Relaxed structures: P21/c Bi2O3(10-1) on I-42d CaGeN2(001)

1 cell of Bi2O3(10-1) on 2 of CaGeN2(001), with [010] along [1-10]; the film is strained by +2.6% and −4.6% in the plane and +1.2% along its normal. The learned potential PET-MAD placed the film on the substrate, for up to three pairs of terminations. DFT then relaxed up to 6 Å on each side of the interface, with the rest of the substrate held and the rest of the film rigid, and the same atoms of each slab alone.

The interface (28 Bi, 22 Ca, 22 Ge, 44 N and 42 O atoms), relaxed in r2SCAN+rVV10:
158
Lattice="5.4352 5.4352 0 -5.4352 5.4352 0 0 0 53.76" pbc="T T F"
N 0.778 1.96 7.437
N 0.778 7.395 7.437
Ca -2.644 2.735 7.822
Ca -2.644 8.17 7.822
Ge 0.262 0.447 8.11
Ge 0.262 5.882 8.11
N -4.08 4.582 8.822
N 1.355 4.582 8.822
N -1.347 6.315 8.912
N 4.088 6.315 8.912
Ca 0.104 2.784 9.758
Ge -2.701 5.411 9.781
Ge 2.734 5.411 9.781
Ca 0.104 8.219 9.758
N -1.802 4.009 10.6
N 3.634 4.009 10.6
N -3.622 6.72 10.737
N 1.813 6.72 10.737
Ca -0.022 5.439 11.561
Ca 5.413 5.439 11.561
Ge -2.707 8.123 11.554
Ge 2.728 8.123 11.554
N 1.351 3.634 12.403
N 1.351 9.069 12.403
N -1.369 1.785 12.477
N -1.369 7.22 12.477
Ge 0 2.718 13.321
Ca -2.718 5.435 13.321
Ca 2.718 5.435 13.321
Ge 0 8.153 13.321
N 0.928 1.359 14.204
N -0.929 4.076 14.204
N 0.928 6.794 14.204
N -0.929 9.512 14.204
Ge 0 0 15.088
Ca -2.718 2.718 15.088
Ca 2.718 2.718 15.088
Ge 0 5.435 15.088
N -4.076 4.507 15.971
N 1.359 4.507 15.971
N -1.359 6.364 15.971
N 4.076 6.364 15.971
Ca 0 2.718 16.854
Ge -2.718 5.435 16.854
Ge 2.718 5.435 16.854
Ca 0 8.153 16.854
N -1.789 4.076 17.738
N 3.646 4.076 17.738
N -3.646 6.794 17.738
N 1.789 6.794 17.738
Ca 0 0 18.621
Ge -2.718 2.718 18.621
Ge 2.718 2.718 18.621
Ca 0 5.435 18.621
N -1.359 1.789 19.504
N 1.359 3.646 19.504
N -1.359 7.224 19.504
N 1.359 9.081 19.504
Ge 0 2.718 20.388
Ca -2.718 5.435 20.388
Ca 2.718 5.435 20.388
Ge 0 8.153 20.388
N 0.92 1.34 21.221
N 0.927 6.792 21.24
N -0.898 4.065 21.302
N -0.916 9.498 21.316
Ca 2.724 8.14 22.028
Ca -2.732 8.119 22.054
Ge 0.026 5.447 22.154
Ge -5.416 5.453 22.176
N -3.996 4.492 22.93
N 1.467 4.532 22.936
N -1.377 6.35 22.974
N 4.068 6.412 23.003
Ca -0.011 8.192 23.803
Ca 0.054 2.855 23.892
Ge -2.734 5.456 23.893
Ge 2.75 5.453 23.908
N -3.665 6.872 24.62
N 1.763 6.882 24.739
N 3.689 4.156 24.909
N -1.876 4.154 24.974
Ge -2.526 2.582 25.521
Ge 2.712 2.733 25.546
O 1.197 3.436 26.295
N -1.771 7.19 26.791
Ca 0.752 1.255 26.9
N -1.526 1.956 26.869
Ca -0.508 4.766 26.942
Bi 3.097 5.451 27.404
Bi -0.045 8.18 27.479
O 0.961 6.344 28.063
O -0.239 10.625 28.266
O -0.126 3.947 29.097
Bi 2.352 2.73 29.52
O -0.918 8.039 29.467
O 2.565 4.887 29.824
Bi -1.83 2.938 29.924
O -3.039 5.165 29.971
Bi 0.615 5.839 30.175
Bi 0.344 10.184 30.378
O -0.34 1.418 30.806
O 1.531 7.751 31.04
O 2.309 2.645 31.631
O -1.466 3.665 31.924
Bi -2.075 5.77 32.165
Bi 3.313 4.432 32.688
O -4.139 5.483 32.667
Bi 0.239 2.031 32.766
O 1.259 5.506 32.757
Bi 1.631 7.597 33.196
O -0.534 8.253 33.46
O 3.88 6.52 33.701
O -1.801 5.684 34.389
O 2.606 3.95 34.63
Bi 0.443 4.608 34.892
O 0.858 6.656 35.343
Bi -3.613 4.751 35.367
Bi -1.18 7.771 35.441
O 0.741 1.326 35.471
Bi 4.101 6.395 35.912
O -1.95 3.095 36.178
O -0.234 9.547 36.425
O 0.603 4.367 37.111
O -3.121 5.382 37.358
Bi 1.702 2.083 37.621
O -0.37 1.718 38.069
Bi 1.557 6.135 38.099
Bi -1.453 3.732 38.165
O -0.491 7.254 38.193
Bi -0.072 9.3 38.641
O 3.199 4.521 38.906
O 2.177 8.223 39.147
O 1.932 1.951 39.835
O 0.903 5.653 40.076
Bi -1.26 6.311 40.338
Bi 0.133 1.011 40.816
O -0.881 8.36 40.804
O -0.975 3.015 40.897
Bi 2.551 4.043 40.886
Bi 2.404 8.079 41.37
O -3.657 4.797 41.577
O 3.557 5.787 41.959
O -1.114 5.996 42.516
O 0.69 1.667 42.78
Bi -0.111 3.884 43.021
O -2.116 3.394 43.448
Bi -0.153 7.847 43.547
Bi -3.303 5.406 43.582
O 3.117 3.61 43.785
Bi 3.795 5.715 44.158
O 0.291 9.958 44.307
O 1.473 6.407 44.355
O 0.297 3.867 45.264
O -0.978 7.183 45.399
Bi 2.449 2.835 45.631
Bi 0.754 5.721 46.168
O 2.814 4.769 46.295

The strained slab of P21/c Bi2O3(10-1) alone (28 Bi and 42 O atoms), relaxed in r2SCAN+rVV10:
70
Lattice="5.4352 5.4352 0 -5.4352 5.4352 0 0 0 33.6" pbc="T T F"
O 2.997 3.729 7.304
Bi -0.372 8.195 7.4
Bi 3.37 5.657 7.963
O 1.363 6.722 8.174
O 0.104 10.027 8.315
O -1.097 7.499 9.2
O 0.095 3.961 9.277
Bi 2.026 2.759 9.422
O 2.707 4.88 9.805
Bi -1.754 3.092 9.996
Bi 0.537 6.064 10.027
O -2.938 5.108 10.131
Bi 0.495 10.038 10.547
O -0.307 1.391 10.792
O 1.499 7.925 11.05
O 2.272 2.711 11.607
O -1.409 3.706 11.993
Bi -2.014 5.855 12.209
Bi 3.263 4.454 12.685
O -4.077 5.483 12.684
Bi 0.256 2.038 12.756
O 1.256 5.564 12.771
Bi 1.641 7.618 13.229
O -0.523 8.273 13.494
O 3.89 6.541 13.735
O -1.79 5.704 14.423
O 2.616 3.971 14.664
Bi 0.453 4.629 14.926
Bi -3.602 4.771 15.4
O 0.869 6.676 15.376
O 0.751 1.346 15.504
Bi -1.17 7.791 15.475
Bi 4.112 6.415 15.946
O -1.94 3.115 16.212
O -0.223 9.567 16.458
O 0.613 4.387 17.145
O -3.11 5.402 17.392
Bi 1.712 2.103 17.655
O -0.36 1.738 18.103
Bi 1.568 6.155 18.133
Bi -1.442 3.752 18.199
O -0.48 7.274 18.227
Bi -0.061 9.32 18.675
O 3.21 4.541 18.94
O 2.188 8.243 19.18
O 1.942 1.971 19.868
O 0.914 5.673 20.109
Bi -1.249 6.331 20.371
Bi 0.144 1.032 20.849
O -0.87 8.38 20.837
O -0.964 3.036 20.931
Bi 2.562 4.063 20.919
Bi 2.414 8.099 21.404
O -3.647 4.817 21.61
O 3.568 5.807 21.993
O -1.104 6.016 22.55
O 0.701 1.688 22.814
Bi -0.1 3.904 23.055
O -2.105 3.414 23.482
Bi -3.292 5.426 23.616
Bi -0.142 7.867 23.581
O 3.128 3.63 23.819
Bi 3.805 5.736 24.192
O 0.302 9.979 24.34
O 1.483 6.427 24.389
O 0.307 3.887 25.298
O -0.968 7.203 25.433
Bi 2.46 2.856 25.664
Bi 0.765 5.741 26.202
O 2.824 4.79 26.329
